Relaxed surfaces of CaBeSi2S6 (I4/mcm)

Miller indices refer to the conventional cell with roughly a = 7.2 Å, c = 16.6 Å. A slab's termination, or an adsorbate's site, needn't be the most stable one. Unless it was free, the lattice is the bulk crystal's, which may come from another functional.

A (100) slab (6 Be, 6 Ca, 36 S and 12 Si atoms), relaxed in r2SCAN+rVV10:
60
Lattice="7.1294 0 0 0 16.5808 0 0 0 24.4449" pbc="T T F"
S 2.667 0 7.338
S 4.462 8.29 7.338
S 4.873 2.843 7.464
S 2.257 5.448 7.464
S 2.257 11.133 7.464
S 4.873 13.738 7.464
Si 3.74 1.421 8.541
Be 3.565 4.145 8.503
Si 3.389 6.869 8.541
Si 3.389 9.712 8.541
Be 3.565 12.436 8.503
Si 3.74 15.16 8.541
Ca 0 4.145 8.86
Ca 0 12.436 8.86
S 4.813 0 9.722
S 2.466 2.735 9.677
S 4.663 5.556 9.677
S 2.316 8.29 9.722
S 4.663 11.025 9.677
S 2.466 13.846 9.677
S 1.14 0 11.078
S 5.954 2.788 11.112
S 1.175 5.502 11.112
S 5.989 8.29 11.078
S 1.175 11.079 11.112
S 5.954 13.793 11.112
Si 0 1.392 12.222
Be 0 4.145 12.222
Ca 3.565 4.145 12.222
Si 0 6.898 12.222
Si 0 9.683 12.222
Be 0 12.436 12.222
Ca 3.565 12.436 12.222
Si 0 15.188 12.222
S 1.175 2.788 13.333
S 5.954 5.502 13.333
S 5.954 11.079 13.333
S 1.175 13.793 13.333
S 5.989 0 13.367
S 1.14 8.29 13.367
S 2.316 0 14.723
S 4.813 8.29 14.723
S 4.663 2.735 14.768
S 2.466 5.556 14.768
S 2.466 11.025 14.768
S 4.663 13.846 14.768
Ca 0 4.145 15.585
Ca 0 12.436 15.585
Si 3.389 1.421 15.904
Be 3.565 4.145 15.942
Si 3.74 6.869 15.904
Si 3.74 9.712 15.904
Be 3.565 12.436 15.942
Si 3.389 15.16 15.904
S 2.257 2.843 16.981
S 4.873 5.448 16.981
S 4.873 11.133 16.981
S 2.257 13.738 16.981
S 4.462 0 17.107
S 2.667 8.29 17.107

A (112) slab (6 Be, 6 Ca, 36 S and 12 Si atoms), relaxed in r2SCAN+rVV10:
60
Lattice="9.7028 0 0 0 10.0825 0 0 0 27.9422" pbc="T T F"
Be 2.171 2.521 7.898
S 3.38 0.894 8.187
S 0.257 2.521 8.153
S 6.585 2.521 8.245
S 3.38 4.148 8.187
Si 4.535 2.521 8.904
S 2.418 7.562 9.277
Ca 0.912 0.253 9.628
Ca 0.912 4.788 9.628
Si 4.386 7.562 9.61
S 8.951 7.562 9.627
S 5.691 5.949 9.764
S 5.691 9.174 9.764
Si 6.966 2.521 10.338
Si 6.997 7.562 10.398
S 4.951 2.521 11.016
S 8.145 0.902 11.107
S 8.145 4.139 11.107
S 1.621 2.521 11.192
Be 9.327 7.562 11.736
Be 9.305 2.521 11.82
S 0.766 5.942 12.477
S 7.336 7.562 12.492
S 0.766 9.182 12.477
S 3.974 7.562 12.618
Si 1.919 7.562 13.211
Si 1.946 2.521 13.281
S 9.616 2.521 13.924
Ca 8.006 0.027 13.971
S 3.155 0.908 13.971
S 6.396 2.521 14.018
S 3.155 4.133 13.971
Ca 8.006 5.015 13.971
Si 4.363 2.521 14.661
Si 4.39 7.562 14.731
S 2.335 7.562 15.324
S 5.543 5.942 15.465
S 8.676 7.562 15.45
S 5.543 9.182 15.465
Be 6.707 2.521 16.122
Be 6.685 7.562 16.206
S 7.867 0.902 16.836
S 4.688 2.521 16.75
S 7.867 4.139 16.836
S 1.359 2.521 16.926
Si 9.015 7.562 17.544
Si 9.046 2.521 17.604
S 0.618 5.949 18.178
S 0.618 9.174 18.178
Ca 5.397 0.253 18.314
Ca 5.397 4.788 18.314
Si 1.923 7.562 18.332
S 7.062 7.562 18.315
S 3.891 7.562 18.665
Si 1.774 2.521 19.038
S 9.427 2.521 19.698
S 2.929 0.894 19.755
S 6.052 2.521 19.79
S 2.929 4.148 19.755
Be 4.139 2.521 20.044

A (213) slab (8 Be, 8 Ca, 48 S and 16 Si atoms), relaxed in r2SCAN+rVV10 with the first 27 atoms held:
80
Lattice="9.7028 0 0 2.6193 15.7252 0 0 0 26.7075" pbc="T T F"
S 8.157 1.818 11.431
S 5.774 7.047 11.414
S 3.39 12.309 11.405
Be 9.316 0.064 11.664
Si 6.974 5.303 11.676
Ca 10.625 7.927 11.664
Si 4.574 10.551 11.653
Be 9.316 4.913 13.045
Ca 10.625 12.776 13.045
Si 4.574 15.4 13.034
Si 6.974 10.151 13.057
S 0.771 3.159 13.278
S 8.157 8.393 13.304
S 5.774 13.656 13.296
S 7.314 4.726 13.701
S 4.94 9.976 13.674
S 2.547 15.217 13.675
S 3.989 4.699 13.797
S 11.317 9.948 13.77
S 9.001 15.183 13.796
S 3.155 1.019 14.175
S 10.474 6.281 14.167
S 8.157 11.515 14.193
Ca 8.006 1.899 14.426
Si 1.954 4.523 14.414
Be 9.316 9.761 14.426
Si 6.974 15 14.437
S 5.08 11.438 7.662
S 5.956 15.173 7.781
Be 2.153 1.132 7.914
Ca 3.325 9.04 7.907
S 8.327 9.744 7.932
S 0.237 1.114 8.147
Si 7.031 11.365 8.086
S 6.57 0.97 8.219
S 4.281 6.403 8.208
S 11.569 11.522 8.228
S 3.386 2.599 8.594
S 8.295 12.918 8.642
S 10.779 7.829 8.691
Si 4.526 0.837 8.878
Si 9.606 11.206 8.925
Ca 3.456 14.289 8.953
Be 2.403 6.474 9.052
Si 4.612 5.72 10.202
Si 6.966 0.482 10.256
Ca 0.903 2.907 10.262
Be 2.223 10.968 10.301
S 5.823 3.991 10.437
S 10.748 14.417 10.548
S 3.356 9.192 10.621
S 2.571 5.474 10.82
S 4.952 0.289 10.912
S 1.623 0.252 11.037
S 8.999 5.482 11.018
S 6.592 10.766 11.042
S 9.926 10.752 10.964
Si 4.373 4.125 15.831
Ca 8.043 6.42 15.785
Si 1.88 9.344 15.781
Be 9.288 14.686 15.863
S 3.197 7.623 15.965
S 5.512 2.366 16.081
S 10.408 12.82 16.091
S 8.671 3.887 16.531
S 2.322 3.998 16.453
S 9.625 9.165 16.486
S 3.973 14.277 16.5
S 7.291 14.471 16.465
Si 4.495 9.111 16.592
Be 6.763 3.823 16.766
S 6.464 9.087 16.912
S 3.187 10.698 16.892
Ca 7.725 11.769 16.93
S 7.885 0.244 17.018
S 5.551 5.492 16.96
Si 11.595 14.232 17.155
Si 4.22 13.259 18.288
S 5.776 12.27 19.028
S 2.347 13.478 19.172

A (101) slab (4 Be, 4 Ca, 24 S and 8 Si atoms), relaxed in r2SCAN+rVV10 with the first 15 atoms held:
40
Lattice="7.1294 0 0 -3.5647 9.0243 0 0 0 28.0437" pbc="T T F"
S 4.712 4.6 11.78
S 5.982 1.608 11.875
Si 3.565 8.907 12.383
S 1.148 4.099 12.946
S 2.429 7.168 12.871
Be 0 2.4 13.465
Ca 3.565 2.4 13.465
S 1.148 0.701 13.984
S -1.135 6.657 14.06
Si 0 4.918 14.548
S -1.148 3.192 15.055
S 4.712 0.2 15.15
Si 0 7.499 15.657
S 1.135 5.76 16.146
S 2.417 2.691 16.221
S 2.364 0.429 7.611
S -0.998 5.859 8.231
S 4.786 2.936 8.585
Si -0.515 7.742 8.597
Si 3.603 1.331 9.161
S 2.405 5.474 9.633
S 1.015 8.527 9.772
Be 3.595 3.819 10.105
Ca -0.042 3.962 10.268
S 2.379 2.154 10.688
S -2.492 8.022 10.746
Si 3.492 6.267 11.238
Be 3.545 0.995 16.716
Ca 0.011 1.099 16.898
S -1.249 8.317 17.151
S 4.621 5.218 17.429
Si 3.486 3.475 17.897
S 4.661 1.761 18.378
S 2.289 7.717 18.667
Si 3.527 6.005 19.085
S 1.02 1.225 19.581
S 2.396 4.261 19.568
Ca -0.341 8.701 19.659
Be -3.326 8.508 19.802
S -2.38 6.864 20.598

A (314) slab (12 Be, 12 Ca, 72 S and 24 Si atoms), relaxed in r2SCAN+rVV10 with the first 44 atoms held:
120
Lattice="9.7028 0 0 -4.4643 21.9282 0 0 0 27.4457" pbc="T T F"
S 2.144 12.975 11.471
Ca 6.161 10.118 11.742
Ca -0.923 21.082 11.742
S -1.074 14.498 12.037
S 3.095 18.225 12.014
Si 7.193 1.759 12.061
Si 0.109 12.723 12.061
S -0.23 18.186 12.105
S 3.929 21.924 12.102
S 5.166 1.496 12.675
S 6.01 5.185 12.743
Be 4.851 6.954 12.733
Be -2.232 17.918 12.733
S -3.39 19.687 12.723
S 1.917 1.447 12.79
Si -0.109 1.185 13.404
S 8.393 2.948 13.363
S 2.85 6.686 13.36
S 3.693 10.374 13.428
Si 2.51 12.149 13.404
S -0.475 6.647 13.452
Ca 3.542 3.79 13.723
Ca 6.161 14.754 13.723
Si 7.193 6.395 14.042
S 6.01 8.17 14.018
S 0.475 11.897 13.994
Si 0.109 17.359 14.042
S 6.853 11.858 14.086
S 1.31 15.595 14.082
Be 2.232 0.626 14.713
Be 4.851 11.59 14.713
S 3.693 13.359 14.703
S -1.917 17.096 14.656
S -1.074 20.785 14.723
S 4.536 17.047 14.771
S 0.23 0.358 15.341
S 1.31 18.548 15.344
S 6.608 0.319 15.432
S 1.074 4.046 15.408
Si -0.109 5.821 15.384
Si 2.51 16.785 15.384
Ca 3.542 8.426 15.703
Ca -3.542 19.39 15.703
S 7.559 5.569 15.975
S 2.115 3.826 7.545
S 8.415 5.112 7.879
S -0.174 9.026 8.102
Ca -1.171 11.71 8.163
S 0.615 14.073 8.201
S 3.867 12.385 8.26
Si 0.287 4.076 8.519
Si 2.562 13.964 8.635
S 6.306 10.324 8.776
S -2.605 14.103 8.784
S 1.493 17.783 8.796
Be 7.655 8.974 8.959
Be 0.3 19.441 9.169
S 3.645 1.118 9.392
Si 5.134 13.714 9.439
S 3.821 15.441 9.376
S 4.733 19.233 9.434
S -1.612 19.373 9.393
Si 2.571 2.87 9.471
Ca -1.016 16.787 9.85
Ca 6.44 5.256 10.002
S 1.412 6.386 9.985
Si 0.186 8.129 9.984
S 1.558 20.8 10.013
S 6.877 2.523 10.109
Si 2.684 19.018 10.061
S 0.504 2.824 10.157
S 7.87 7.773 10.617
Be 4.879 2.246 10.688
S 3.778 4.129 10.694
S 4.596 7.747 10.786
Be -2.241 13.31 10.778
S -1.104 11.491 10.862
Si 2.589 7.504 11.401
S 1.37 9.261 11.353
S 5.464 12.986 11.397
Si 5.114 18.504 11.399
S 6.273 16.684 11.464
Si 4.589 0.04 16.047
S 3.43 1.86 15.981
S 4.239 5.558 16.049
Si 7.114 11.04 16.045
S -1.37 9.283 16.093
S 1.104 7.053 16.584
Be 2.241 5.234 16.668
S 5.107 10.797 16.66
S 1.833 10.771 16.829
S 5.925 14.414 16.752
Be 4.823 16.298 16.758
S -0.504 15.719 17.289
S 2.826 16.021 17.337
Ca 3.262 13.287 17.444
S 3.68 19.672 17.433
Si 2.555 21.454 17.384
Si -0.186 10.415 17.461
S -1.412 12.157 17.46
Ca 1.016 1.757 17.595
Si 4.569 4.83 18.007
Si -2.571 15.673 17.975
S 0.506 21.239 18.011
S 5.882 3.103 18.07
S 6.058 17.426 18.054
S -2.852 21.099 18.053
Be 4.939 21.031 18.276
Be 2.047 9.57 18.487
S 8.209 0.76 18.65
S 2.605 4.44 18.662
S 3.397 8.22 18.67
Si 7.141 4.58 18.811
Si -0.287 14.467 18.927
S -0.615 4.471 19.244
S 5.836 6.159 19.186
Ca 1.171 6.833 19.282
S 0.174 9.517 19.344
S 1.288 13.432 19.566
S -2.115 14.717 19.901

A (102) slab (8 Be, 8 Ca, 48 S and 16 Si atoms), relaxed in r2SCAN+rVV10 with the first 28 atoms held:
80
Lattice="7.1294 0 0 0 21.8687 0 0 0 25.0255" pbc="T T F"
S 5.982 5.328 11.148
S 1.148 16.263 11.148
Be 0 7.104 11.161
Ca 3.565 7.104 11.161
S 5.982 8.881 11.175
Be 0 18.039 11.161
Ca 3.565 18.039 11.161
S 1.148 19.815 11.175
S 2.429 0.897 12.022
S 4.7 11.831 12.022
Si 3.565 2.702 12.077
S 2.417 4.501 12.11
Si 3.565 13.637 12.077
S 4.712 15.435 12.11
S 1.148 7.384 12.916
Si 0 9.182 12.948
S 5.982 18.318 12.916
Si 0 20.116 12.948
S 5.994 0.053 13.003
S 1.135 10.988 13.003
S 4.712 3.004 13.85
Ca 0 4.78 13.864
Be 3.565 4.78 13.864
S 4.712 6.556 13.878
S 2.417 13.938 13.85
Ca 0 15.714 13.864
Be 3.565 15.714 13.864
S 2.417 17.491 13.878
S 6.202 0.931 7.241
S 0.927 11.865 7.241
S 5.822 4.558 7.639
S 1.307 15.492 7.639
Si 6.669 2.679 8.044
Si 0.461 13.614 8.044
S 2.476 0.272 8.447
S 4.711 7.688 8.446
S 4.653 11.206 8.447
S 2.418 18.622 8.446
Ca 6.895 9.423 8.64
Ca 0.234 20.357 8.64
Be 3.837 9.354 8.764
Be 3.293 20.288 8.764
Si 7.065 5.073 9.344
S 1.12 6.815 9.326
Si 0.065 16.008 9.344
S 6.01 17.749 9.326
S 1.071 3.22 9.354
S 6.058 14.154 9.354
Si 3.561 0.548 10.225
S 2.372 9.704 10.195
Si 3.568 11.482 10.225
S 4.757 20.638 10.195
S 4.694 2.36 10.29
S 2.436 13.294 10.29
S 6 9.525 14.736
S 1.129 20.459 14.736
Si 7.126 0.402 14.801
S 1.193 2.181 14.83
Si 0.004 11.337 14.801
S 5.937 13.115 14.83
S 2.445 5.07 15.699
Si 3.629 6.811 15.682
S 2.494 8.664 15.671
S 4.685 16.004 15.699
Si 3.5 17.746 15.682
S 4.636 19.599 15.671
Be 6.857 2.531 16.261
Be 0.272 13.465 16.261
Ca 3.799 2.462 16.386
Ca 3.331 13.396 16.386
S 6.041 0.678 16.578
S 5.983 4.197 16.579
S 1.089 11.613 16.578
S 1.146 15.131 16.579
Si 4.025 9.205 16.981
Si 3.104 20.14 16.981
S 4.872 7.326 17.387
S 2.258 18.261 17.387
S 2.638 0.02 17.785
S 4.492 10.954 17.785

A (103) slab (6 Be, 6 Ca, 36 S and 12 Si atoms), relaxed in r2SCAN+rVV10:
60
Lattice="7.1294 0 0 -3.5647 13.5313 0 0 0 26.759" pbc="T T F"
S 2.949 4.541 6.706
S 2.672 13.041 7.219
S -1.184 8.819 7.492
Si 3.314 5.898 8.041
Be -0.268 10.365 8.156
Ca 3.819 10.45 8.186
Si 6.735 1.056 8.346
S 5.903 2.978 8.301
S 2.406 7.77 8.299
S -1.07 12.241 8.279
S 1.198 10.384 9.637
S 4.626 5.846 9.698
S 1.105 1.305 9.782
Ca -0.116 7.668 9.81
Si -0.028 3.117 10.095
Be 3.544 7.643 10.092
Si 0.042 12.133 10.057
S 1.105 4.87 10.405
S 4.725 0.363 10.522
S -2.385 9.31 10.565
S 2.363 7.542 11.849
S 5.97 3.071 11.899
S -1.049 12.062 11.904
Be -0.02 4.817 12.232
Ca 3.545 4.833 12.297
Si 3.537 9.259 12.313
Si 3.609 0.3 12.356
S -1.178 6.531 12.608
S 2.473 11.079 12.636
S 2.441 2.052 12.743
S 1.124 4.734 14.016
S 4.656 9.239 14.123
S 4.743 0.255 14.151
Si -0.045 6.486 14.403
Si 3.592 11.059 14.446
Ca 0.019 1.953 14.462
Be 3.585 1.97 14.527
S 4.724 3.716 14.86
S 1.049 8.255 14.855
S -2.363 12.775 14.91
S -1.16 6.423 16.237
S 2.385 11.008 16.194
S 2.459 1.916 16.354
Si 3.593 3.67 16.664
Si -0.042 8.185 16.702
Be 3.585 12.674 16.667
Ca 0.116 12.65 16.949
S 2.46 5.481 16.977
S 6.068 0.941 17.061
S -1.198 9.933 17.122
Si 3.959 5.73 18.413
S 4.791 3.808 18.458
S 1.07 8.076 18.48
S -2.406 12.548 18.46
Ca 3.31 9.868 18.573
Be 0.268 9.952 18.603
Si 0.251 0.888 18.718
S 1.184 11.499 19.267
S 4.457 7.277 19.54
S 0.616 2.246 20.053

A (305) slab (12 Be, 12 Ca, 72 S and 24 Si atoms), relaxed in r2SCAN+rVV10 with the first 46 atoms held:
120
Lattice="7.1294 0 0 -3.5647 30.5983 0 0 0 27.4898" pbc="T T F"
S 2.417 14.694 11.604
S 1.148 24.847 11.67
Be 0 23.076 11.813
Ca 3.565 23.076 11.813
S 5.982 0.86 12.022
S 1.148 21.306 11.956
Si 3.565 29.664 12.149
S 4.7 7.4 12.339
S 2.429 27.861 12.253
Si 3.565 5.597 12.444
S 4.712 3.803 12.57
S -1.148 13.955 12.636
Be 0 12.184 12.779
Ca 3.565 12.184 12.779
S -1.148 10.414 12.922
S 4.712 20.566 12.988
Si 3.565 18.772 13.114
S 4.7 16.969 13.219
S -1.135 27.107 13.305
Si 0 25.304 13.409
S -1.148 23.509 13.536
S 1.148 3.063 13.602
Be 0 1.293 13.745
Ca 3.565 1.293 13.745
S -2.417 30.121 13.888
S 2.417 9.675 13.954
Si 3.565 7.881 14.08
S 2.429 6.077 14.185
S 1.135 16.215 14.271
Si 0 14.412 14.375
S 1.148 12.618 14.502
S 2.417 22.77 14.567
Ca 0 21 14.711
Be 3.565 21 14.711
S 2.417 19.229 14.854
S 1.148 29.381 14.92
Si 0 27.587 15.046
S 5.994 5.324 15.237
S 1.135 25.784 15.151
Si 0 3.52 15.341
S 5.982 1.726 15.467
S 4.712 11.879 15.533
Ca 0 10.108 15.677
Be 3.565 10.108 15.677
S 4.712 8.338 15.82
S -1.148 18.49 15.886
S -0.945 27.467 7.513
S 2.397 0.532 7.59
Si -0.468 29.255 8.217
S 0.944 16.579 8.459
S 1.313 20.229 8.528
S 2.476 26.91 8.746
S 4.786 2.854 9.08
Si 0.474 18.393 9.106
S 2.425 23.408 9.056
Ca 0.234 25.143 9.098
Be 3.295 25.097 9.229
Si 3.616 1.147 9.299
S 6.213 5.801 9.324
S 5.842 9.42 9.478
S 1.043 29.834 9.532
S 4.672 16.04 9.704
Si -0.408 7.591 9.991
S 4.736 12.536 10.022
S -1.118 22.624 10.005
Ca -0.208 14.296 10.074
Be 3.864 14.224 10.195
Si 0.071 20.894 10.181
S -1.062 19.047 10.355
S -2.451 29.169 10.387
Si 3.559 27.346 10.49
S -2.372 25.579 10.625
S 2.453 5.166 10.702
Be 3.601 3.422 10.756
S 2.382 1.662 10.954
Ca -0.016 3.521 10.958
S 1.138 11.766 10.988
Si -0.053 10.042 11.147
S 1.096 8.204 11.293
S 2.443 18.273 11.355
Si 3.589 16.474 11.452
Si 0.026 16.716 16.04
S -1.116 14.908 16.137
S -2.525 25.002 16.274
Si 3.495 23.163 16.373
S 2.368 1.009 16.481
S -2.427 21.421 16.471
Be -0.037 29.847 16.613
S -1.24 28.092 16.685
Ca 3.556 29.844 16.813
S 1.188 7.611 16.874
Si -0.01 5.845 16.996
S 1.128 4.034 17.091
S 2.504 14.142 17.131
Si 3.634 12.298 17.308
Be 0.3 18.956 17.294
Ca 3.362 18.934 17.413
S 2.446 10.563 17.481
S 1.161 20.645 17.472
S 1.118 17.142 17.78
S 2.287 27.204 18.031
S 4.606 3.272 18.079
Si 3.523 25.415 18.058
Si 3.455 1.447 18.246
S 2.401 23.613 18.174
Be -0.277 8.083 18.269
Ca 3.796 8.06 18.391
S 5.988 9.773 18.446
Si 4.047 14.799 18.376
S 1.06 30.296 18.44
S 6.027 6.264 18.738
S 4.876 12.957 18.959
S 4.516 16.607 19.03
Ca -0.347 27.911 19.219
Si 3.065 3.936 19.326
Be 3.804 27.727 19.312
S -2.538 29.482 19.456
S -2.387 25.954 19.727
S 2.225 2.096 19.908
S 2.619 5.74 20.003

A (215) slab (10 Be, 10 Ca, 60 S and 20 Si atoms), relaxed in r2SCAN+rVV10 with the first 38 atoms held:
100
Lattice="13.9929 0 0 -4.9118 13.1025 0 0 0 26.5218" pbc="T T F"
Si 1.355 4.88 11.138
S 0.95 1.195 11.329
S 8.704 5.671 11.377
Be 8.276 2.023 11.537
Ca -1.177 8.574 11.537
S 6.303 2.766 11.708
S -1.718 11.514 11.786
Si -3.708 12.268 11.936
S 9.874 8.608 12.117
S 3.582 13.1 12.107
Si 3.171 9.44 12.287
S 1.181 10.195 12.438
S -1.928 5.84 12.516
Ca 5.551 0.032 12.686
Be 10.092 6.583 12.686
S 9.664 2.934 12.847
S 3.425 7.411 12.895
Si 3.02 3.726 13.085
S 1.031 4.487 13.21
S 11.889 0.137 13.312
Si 9.899 0.897 13.436
S 4.582 10.315 13.627
S 3.255 1.689 13.675
Ca 7.368 4.592 13.836
Be -2.085 11.143 13.836
S -4.057 11.886 14.006
S 6.826 7.531 14.084
Si 4.836 8.286 14.235
S 4.425 4.626 14.415
S -1.866 9.118 14.405
Si 11.716 5.458 14.586
S 9.726 6.212 14.736
S 6.616 1.858 14.814
Be 4.643 2.601 14.985
Ca 9.184 9.152 14.985
S -0.697 12.055 15.145
S 11.97 3.428 15.193
Si 6.652 12.846 15.384
S -1.498 12.42 7.522
S 3.129 5.112 7.598
S 5.396 7.851 7.562
S 0.054 0.167 7.833
S 6.221 10.989 8.017
Si 4.779 4.182 8.106
Be 7.286 12.675 8.218
S 5.24 2.166 8.33
S 8.793 8.277 8.656
Si 6.72 8.935 8.674
Si -0.191 11.572 8.676
S 6.456 5.105 8.988
S 0.159 9.577 9.079
S -2.171 6.727 9.415
S 8.694 2.334 9.455
Si 6.726 3.047 9.637
Be -0.42 5.976 9.573
Ca 4.383 12.411 9.551
Ca 4.098 6.968 9.745
S 11.609 0.881 9.817
S 0.001 3.985 9.795
S 1.375 12.509 9.797
Si 13.694 0.253 9.879
S 3.539 9.754 10.233
Ca 11.108 4.26 10.399
Be 1.531 10.463 10.352
S 1.225 6.9 10.513
Si 8.508 7.746 10.708
S 8.871 11.358 10.686
S 6.493 8.531 10.844
S 3.385 4.146 11.013
S 9.534 0.477 15.509
S 1.514 9.195 15.678
S -0.864 6.368 15.836
Si -0.501 9.98 15.814
S 6.782 10.826 16.009
Ca 1.811 0.363 16.123
Be 6.477 7.263 16.17
S 4.468 7.972 16.289
Si -0.775 4.37 16.643
S 12.918 0.639 16.727
S 1.311 3.742 16.705
S 6.632 5.217 16.725
Ca 3.91 10.758 16.776
Si 6.193 1.576 16.885
Be 8.428 11.75 16.949
Ca 3.624 5.315 16.971
S 4.225 2.289 17.067
S -3.814 10.999 17.107
S 7.848 8.149 17.443
S 1.551 12.621 17.534
Si 8.198 6.154 17.846
Si 1.287 8.791 17.847
S -0.785 9.449 17.866
S 7.68 2.457 18.192
Be 0.722 5.052 18.304
Si 8.141 0.442 18.416
S 1.787 6.737 18.505
S -1.128 4.456 18.689
S 4.878 12.614 18.924
S 9.506 5.306 19
S 2.612 9.875 18.96

A (305) slab (12 Be, 12 Ca, 72 S and 24 Si atoms), relaxed in r2SCAN+rVV10 with the first 44 atoms held:
120
Lattice="7.1294 0 0 -3.5647 30.5983 0 0 0 26.5239" pbc="T T F"
Si 3.565 12.033 11.183
S 2.429 10.23 11.287
S 1.135 20.368 11.373
Si 0 18.565 11.478
S 1.148 16.771 11.604
S 2.417 26.923 11.67
Ca 0 25.153 11.813
Be 3.565 25.153 11.813
S 4.712 2.936 12.022
S 2.417 23.382 11.956
Si 3.565 1.142 12.149
S 5.994 9.476 12.339
S 1.135 29.937 12.253
Si 0 7.673 12.444
S 5.982 5.879 12.57
S 4.712 16.031 12.636
Ca 0 14.261 12.779
Be 3.565 14.261 12.779
S 4.712 12.49 12.922
S -1.148 22.643 12.988
Si 0 20.849 13.114
S -1.135 19.045 13.219
S -2.429 29.183 13.305
Si 3.565 27.38 13.409
S -2.417 25.586 13.536
S 2.417 5.14 13.602
Ca 0 3.369 13.745
Be 3.565 3.369 13.745
S 2.417 1.599 13.888
S 1.148 11.751 13.954
Si 0 9.957 14.08
S 1.135 8.154 14.185
S 2.429 18.292 14.271
Si 3.565 16.488 14.375
S 2.417 14.694 14.502
S 1.148 24.847 14.567
Be 0 23.076 14.711
Ca 3.565 23.076 14.711
S 5.982 0.86 14.92
S 1.148 21.306 14.854
Si 3.565 29.664 15.046
S 4.7 7.4 15.237
S 2.429 27.861 15.151
Si 3.565 5.597 15.341
S -2.623 29.526 7.483
S 1.335 2.571 7.579
S 2.377 9.259 7.79
S 0.764 12.298 7.816
S 2.513 5.752 8.058
Si 0.488 0.733 8.151
Be 3.311 7.498 8.221
S 1.331 15.881 8.199
Ca 0.324 7.356 8.276
S 2.678 18.793 8.33
S 2.284 22.408 8.506
Si 0.444 14.049 8.608
S 1.097 29.005 8.747
Si 3.174 20.58 9.005
S 6.059 4.964 9.053
S 1.146 25.5 9.051
Ca 3.333 27.231 9.101
Si 0.105 3.219 9.241
Be 0.276 27.187 9.223
S 6.084 1.392 9.408
S 4.647 11.61 9.386
S 4.797 8.036 9.537
Si 3.528 9.808 9.49
S -1.109 18.143 9.731
Be 0.054 16.413 9.798
S -1.076 14.604 9.983
Ca 3.567 16.523 9.998
S -2.43 24.742 10.021
Si 3.512 23.015 10.18
S -2.462 21.186 10.322
S 2.436 0.635 10.4
Si 0.009 29.425 10.493
S -1.187 27.659 10.618
Ca 3.567 5.404 10.685
S 1.235 7.163 10.808
Be 0.031 5.41 10.876
S 1.188 3.65 11.011
S 2.412 13.826 11.067
S 4.718 3.804 15.457
S -1.188 13.981 15.513
Be -0.031 12.22 15.648
S 5.894 10.467 15.716
Ca 3.562 12.226 15.838
S -2.378 20.57 15.906
Si 3.555 18.803 16.031
S 4.694 16.995 16.124
S -1.103 27.043 16.202
Si 0.053 25.214 16.344
Ca 3.562 1.107 16.526
S 1.076 3.026 16.54
S -1.134 23.487 16.503
Be -0.054 1.218 16.726
S -2.456 30.085 16.793
Si 3.602 7.822 17.034
S 2.333 9.594 16.987
S 2.483 6.021 17.138
S 1.046 16.239 17.116
Si -0.105 14.412 17.283
Be 3.289 21.041 17.301
Ca 0.232 20.997 17.423
S 1.071 12.666 17.471
S 2.419 22.729 17.473
Si 0.391 27.648 17.519
S 2.468 19.224 17.777
Si 6.686 3.581 17.916
S 1.281 25.821 18.018
Ca -0.324 10.274 18.248
S 0.887 29.435 18.194
S 5.798 1.749 18.324
Be 3.818 10.132 18.302
Si -0.488 16.897 18.372
S 4.616 11.878 18.466
S 6.365 5.332 18.707
S 4.753 8.372 18.734
S -1.335 15.06 18.945
S -0.942 18.703 19.041
